Relaxed structures: P-4m2 Si3Ge(112) [diamond structure (110)] on R-3c LaAlO3(10-14)

1 cell of Si3Ge(112) on 1 of LaAlO3(10-14), with [1-10] along [1-210]; the film is strained by −2.2% and −2.5% in the plane and +1.5% along its normal. The learned potential PET-MAD placed the film on the substrate, for up to three pairs of terminations. DFT then relaxed up to 6 Å on each side of the interface, with the rest of the substrate held and the rest of the film rigid, and the same atoms of each slab alone.

The interface (Al14Ge12H4La14O42Si36), relaxed in r2SCAN+rVV10:
122
Lattice="5.3496 0 0 0 7.5583 0 0 0 56" pbc="T T F"
O 4.331 3.742 6.692
O 4.316 7.544 6.736
O 2.484 1.871 7.6
La 5.292 1.87 7.693
O 2.603 5.635 7.66
La 5.268 5.641 7.657
Al 2.841 3.738 7.782
Al 2.821 7.549 7.805
O 1.249 7.492 8.882
O 1.307 3.794 8.958
O 3.935 3.668 9.208
O 3.873 0.053 9.275
O 0.126 1.863 10.418
La 2.646 1.879 10.443
Al 5.344 3.751 10.399
La 2.647 5.626 10.396
O 5.26 5.645 10.379
Al 0.007 7.535 10.397
O 1.434 7.44 11.639
O 1.331 3.849 11.742
O 4.011 3.67 11.753
O 4.123 0.06 11.86
La 0 1.868 13.073
O 2.524 1.868 13.073
Al 2.675 3.758 13.073
La 0 5.647 13.073
O 2.825 5.647 13.073
Al 2.675 7.537 13.073
O 4.087 3.655 14.333
O 1.262 7.434 14.333
O 3.937 0.089 14.483
O 1.413 3.868 14.483
O 0.15 1.875 15.743
La 2.675 1.875 15.743
Al 0 3.765 15.743
La 2.675 5.654 15.743
O 5.199 5.654 15.743
Al 0 7.544 15.743
O 3.937 3.662 17.003
O 1.413 7.441 17.003
O 4.087 0.096 17.153
O 1.262 3.875 17.153
La 0 1.882 18.413
O 2.524 1.882 18.413
Al 2.675 3.772 18.413
La 0 5.662 18.413
O 2.825 5.662 18.413
Al 2.675 7.551 18.413
O 4.112 3.679 19.643
O 3.991 0.089 19.763
O 1.328 7.467 19.756
O 1.442 3.86 19.873
La 2.665 1.876 21.049
O 0.134 1.888 21.081
Al 5.338 3.776 21.097
La 2.666 5.685 21.077
O 5.254 5.662 21.059
Al 5.329 7.554 21.099
O 3.885 3.711 22.26
O 3.97 0.066 22.354
O 1.203 7.479 22.586
O 1.119 3.85 22.68
Al 2.707 0.007 23.644
O 2.551 1.888 23.56
Al 2.693 3.769 23.62
O 2.74 5.666 23.561
La 5.26 1.884 23.824
La 5.213 5.677 23.844
O 3.971 0.043 25
O 3.961 3.736 24.97
Si 1.673 1.868 26.408
Ge 1.68 5.698 26.363
Si 3.126 0.031 26.53
Si 3.078 3.754 26.491
Si 0.516 1.872 28.428
Ge 4.495 3.788 28.405
Si 0.533 5.692 28.445
Si 4.505 7.556 28.432
Ge 1.824 1.898 30.401
Si 3.193 3.804 30.402
Si 1.815 5.666 30.402
Si 3.185 7.539 30.381
Ge 4.511 0 32.362
Si 0.519 1.925 32.373
Si 4.484 3.777 32.364
Si 0.516 5.632 32.353
Si 3.193 0.044 34.341
Si 1.809 1.897 34.332
Si 3.191 3.751 34.322
Ge 1.837 5.677 34.331
Si 4.484 0.016 36.3
Si 0.516 1.87 36.29
Ge 4.511 3.797 36.299
Si 0.519 5.722 36.309
Ge 1.837 1.916 38.267
Si 3.193 3.841 38.278
Si 1.809 5.694 38.269
Si 3.191 7.548 38.258
Ge 4.511 0.035 40.235
Si 0.519 1.96 40.246
Si 4.484 3.813 40.237
Si 0.516 5.667 40.226
Si 3.193 0.079 42.214
Si 1.809 1.932 42.205
Si 3.191 3.786 42.194
Ge 1.837 5.713 42.203
Si 4.493 0.049 44.161
Si 0.519 1.906 44.152
Ge 4.504 3.82 44.17
Si 0.512 5.741 44.179
Si 3.202 0.021 46.114
Ge 1.818 1.93 46.141
Si 3.186 3.85 46.146
Si 1.82 5.718 46.115
Ge 4.51 0.032 48.094
Si 0.491 1.961 48.109
Si 4.502 3.844 48.077
Si 0.54 5.693 48.069
H 3.557 0.006 49.299
H 1.413 1.965 49.283
H 3.605 3.875 49.27
H 1.451 5.69 49.252

The strained slab of P-4m2 Si3Ge(112) [diamond structure (110)] alone (Ge12H4Si36), relaxed in r2SCAN+rVV10:
52
Lattice="5.3496 0 0 0 7.5583 0 0 0 38.4" pbc="T T F"
Ge 1.487 5.695 7.545
Si 1.653 1.865 7.784
Si 2.698 3.835 8.423
Si 2.76 7.498 8.453
Si 0.488 1.86 9.846
Ge 4.497 3.809 9.939
Si 0.605 5.686 9.887
Si 4.508 7.515 9.977
Ge 1.791 1.888 11.873
Si 3.19 3.79 11.947
Si 1.818 5.657 11.908
Si 3.183 7.534 11.927
Si 0.526 1.916 13.9
Si 4.491 3.769 13.891
Si 0.523 5.623 13.88
Ge 4.519 7.549 13.889
Si 3.198 3.742 15.848
Si 3.201 0.035 15.868
Si 1.816 1.888 15.859
Ge 1.844 5.669 15.857
Si 4.491 0.007 17.827
Si 0.523 1.862 17.817
Ge 4.519 3.788 17.826
Si 0.526 5.713 17.836
Ge 1.844 1.907 19.794
Si 3.201 3.832 19.804
Si 1.816 5.685 19.795
Si 3.198 7.539 19.785
Ge 4.519 0.026 21.762
Si 0.526 1.951 21.773
Si 4.491 3.804 21.764
Si 0.523 5.658 21.753
Si 3.201 0.071 23.741
Si 1.816 1.923 23.732
Si 3.198 3.778 23.721
Ge 1.844 5.704 23.73
Si 4.5 0.04 25.688
Si 0.526 1.897 25.679
Ge 4.512 3.811 25.697
Si 0.52 5.733 25.706
Si 3.21 0.012 27.641
Si 1.827 5.71 27.642
Ge 1.826 1.921 27.668
Si 3.194 3.841 27.673
Ge 4.518 0.023 29.621
Si 0.498 1.952 29.636
Si 4.51 3.835 29.604
Si 0.548 5.684 29.596
H 1.42 1.956 30.81
H 3.612 3.867 30.797
H 1.459 5.681 30.779
H 3.564 7.556 30.826

The interface (Al14Ge12H4La14O42Si36), relaxed in r2SCAN+rVV10:
122
Lattice="5.3496 0 0 0 7.5583 0 0 0 56" pbc="T T F"
O 1.676 3.75 6.748
O 3.669 7.53 6.75
O 0.037 1.844 7.722
La 2.666 1.843 7.698
La 2.683 5.625 7.698
O 5.315 5.625 7.72
Al 0.211 3.741 7.839
Al 5.137 7.52 7.84
O 3.907 3.704 8.849
O 1.441 7.483 8.854
O 4.159 0.001 9.35
O 1.188 3.781 9.348
O 2.598 1.855 10.426
Al 2.676 3.744 10.431
O 2.753 5.633 10.427
Al 2.672 7.523 10.433
La 0.007 1.851 10.453
La 5.341 5.63 10.453
O 4.128 3.674 11.645
O 1.222 7.453 11.647
O 3.88 0.045 11.913
O 1.469 3.824 11.914
O 0.15 1.861 13.107
La 2.675 1.861 13.107
Al 0 3.75 13.107
La 2.675 5.64 13.107
O 5.199 5.64 13.107
Al 0 7.53 13.107
O 3.937 3.647 14.367
O 1.413 7.427 14.367
O 4.087 0.081 14.517
O 1.262 3.861 14.517
La 0 1.868 15.777
O 2.524 1.868 15.777
Al 2.675 3.758 15.777
La 0 5.647 15.777
O 2.825 5.647 15.777
Al 2.675 7.537 15.777
O 4.087 3.655 17.037
O 1.262 7.434 17.037
O 3.937 0.089 17.187
O 1.413 3.868 17.187
O 0.15 1.875 18.447
La 2.675 1.875 18.447
Al 0 3.765 18.447
La 2.675 5.654 18.447
O 5.199 5.654 18.447
Al 0 7.544 18.447
O 3.91 3.669 19.676
O 1.434 7.473 19.684
O 4.112 0.081 19.9
O 1.234 3.843 19.906
La 0.003 1.886 21.1
O 2.574 1.883 21.145
Al 2.687 3.787 21.127
O 2.783 5.663 21.085
La 5.347 5.666 21.115
Al 2.668 7.537 21.127
O 4.117 3.735 22.307
O 1.256 7.464 22.33
O 3.866 0.061 22.659
O 1.507 3.836 22.669
O 0.084 1.892 23.597
O 5.268 5.663 23.616
Al 5.294 3.781 23.694
Al 0.064 7.55 23.707
La 2.659 1.897 23.77
La 2.697 5.692 23.924
O 1.423 0.226 25
O 3.961 3.486 24.999
Si 0.575 0.762 26.444
Si 4.844 2.969 26.422
Ge 0.912 4.83 26.365
Si 4.481 6.534 26.399
Si 2.01 0.912 28.324
Ge 3.398 2.825 28.33
Si 2.018 4.733 28.441
Si 3.373 6.599 28.436
Ge 0.717 0.95 30.333
Si 4.672 2.832 30.35
Si 0.697 4.694 30.364
Si 4.705 6.593 30.351
Si 2.011 0.965 32.326
Si 3.396 2.818 32.317
Si 2.014 4.672 32.307
Ge 3.368 6.598 32.316
Si 0.721 0.937 34.285
Si 4.689 2.791 34.275
Ge 0.693 4.718 34.284
Si 4.686 6.642 34.294
Si 2.014 0.91 36.243
Ge 3.368 2.837 36.252
Si 2.011 4.762 36.263
Si 3.396 6.614 36.254
Ge 0.693 0.956 38.22
Si 4.686 2.881 38.231
Si 0.721 4.734 38.222
Si 4.689 6.588 38.211
Si 2.011 1 40.199
Si 3.396 2.853 40.19
Si 2.014 4.707 40.179
Ge 3.368 6.634 40.188
Si 4.689 2.827 42.147
Si 0.721 0.972 42.158
Ge 0.693 4.753 42.156
Si 4.686 6.678 42.167
Si 2.011 0.946 44.105
Ge 3.375 2.86 44.124
Si 2.017 4.782 44.132
Si 3.387 6.647 44.114
Ge 0.712 0.97 46.094
Si 4.693 2.89 46.099
Si 0.71 4.759 46.068
Si 4.677 6.619 46.067
Si 3.377 2.884 48.03
Si 1.989 4.734 48.022
Ge 3.369 6.63 48.047
Si 2.039 1.001 48.062
H 1.117 1.005 49.236
H 4.275 2.916 49.223
H 1.079 4.73 49.206
H 4.323 6.605 49.252

The interface (Al14Ge12H4La14O42Si36), relaxed in r2SCAN+rVV10:
122
Lattice="5.3496 0 0 0 7.5583 0 0 0 56" pbc="T T F"
O 3.652 3.746 6.741
O 1.693 7.523 6.739
O 0.055 1.879 7.702
La 2.665 1.887 7.706
La 2.684 5.663 7.705
O 5.296 5.656 7.704
Al 5.129 3.759 7.826
Al 0.22 7.539 7.825
O 3.93 0.034 8.883
O 1.417 3.813 8.889
O 4.14 3.696 9.315
O 1.208 7.476 9.314
O 2.571 1.865 10.432
Al 2.689 3.753 10.438
O 2.78 5.645 10.43
Al 2.66 7.532 10.437
La 0.002 1.863 10.454
La 5.347 5.641 10.455
O 4.055 0.058 11.727
O 1.296 3.838 11.73
O 3.959 3.661 11.838
O 1.392 7.439 11.839
O 0.15 1.861 13.113
La 2.675 1.861 13.113
Al 0 3.75 13.113
La 2.675 5.64 13.113
O 5.199 5.64 13.113
Al 0 7.53 13.113
O 3.937 3.647 14.372
O 1.413 7.427 14.372
O 4.087 0.081 14.522
O 1.262 3.861 14.522
La 0 1.868 15.782
O 2.524 1.868 15.782
Al 2.675 3.758 15.782
La 0 5.647 15.782
O 2.825 5.647 15.782
Al 2.675 7.537 15.782
O 4.087 3.655 17.042
O 1.262 7.434 17.042
O 3.937 0.089 17.192
O 1.413 3.868 17.192
O 0.15 1.875 18.452
La 2.675 1.875 18.452
Al 0 3.765 18.452
La 2.675 5.654 18.452
O 5.199 5.654 18.452
Al 0 7.544 18.452
O 4.011 0.099 19.78
O 4.014 3.66 19.804
O 1.33 3.848 19.791
O 1.329 7.46 19.812
O 2.555 1.873 21.148
La 5.347 1.877 21.105
Al 2.654 3.778 21.128
O 2.802 5.649 21.081
La 0.003 5.658 21.127
Al 2.7 7.527 21.129
O 4.062 0.026 22.375
O 1.315 3.876 22.401
O 3.922 3.682 22.601
O 1.454 7.468 22.613
O 0.1 1.864 23.603
O 5.253 5.653 23.627
Al 0.076 3.766 23.725
Al 5.283 7.538 23.712
La 2.657 1.863 23.759
La 2.699 5.625 23.913
O 3.957 0.292 25.023
O 1.43 3.523 25.025
Si 4.842 0.795 26.44
Si 4.481 4.777 26.399
Ge 0.911 6.49 26.362
Si 0.581 2.994 26.463
Ge 3.398 0.932 28.345
Si 2.013 2.845 28.34
Si 3.375 4.717 28.44
Si 2.018 6.582 28.442
Ge 0.716 2.807 30.345
Si 4.673 0.922 30.362
Si 4.704 4.724 30.358
Si 0.7 6.619 30.37
Si 3.396 0.937 32.326
Si 2.011 2.79 32.335
Ge 3.368 4.715 32.325
Si 2.014 6.641 32.316
Si 4.689 0.964 34.284
Si 0.721 2.818 34.294
Si 4.686 4.671 34.303
Ge 0.693 6.596 34.293
Ge 3.368 0.918 36.261
Si 2.014 2.845 36.252
Si 3.396 4.699 36.263
Si 2.011 6.552 36.272
Si 4.686 0.874 38.24
Ge 0.693 2.799 38.229
Si 4.689 4.725 38.22
Si 0.721 6.58 38.231
Si 3.396 0.902 40.199
Si 2.011 2.755 40.208
Ge 3.368 4.68 40.197
Si 2.014 6.606 40.188
Si 4.689 0.928 42.157
Si 0.721 2.783 42.167
Si 4.686 4.636 42.176
Ge 0.693 6.56 42.165
Ge 3.375 0.895 44.133
Si 2.011 2.809 44.114
Si 3.387 4.666 44.123
Si 2.017 6.532 44.141
Si 4.693 0.865 46.109
Ge 0.712 2.785 46.103
Si 4.677 4.694 46.076
Si 0.71 6.555 46.077
Si 3.377 0.871 48.039
Si 1.989 6.58 48.031
Si 2.039 2.754 48.071
Ge 3.369 4.683 48.056
H 4.275 0.84 49.232
H 1.117 2.75 49.245
H 1.079 6.583 49.215
H 4.323 4.709 49.261
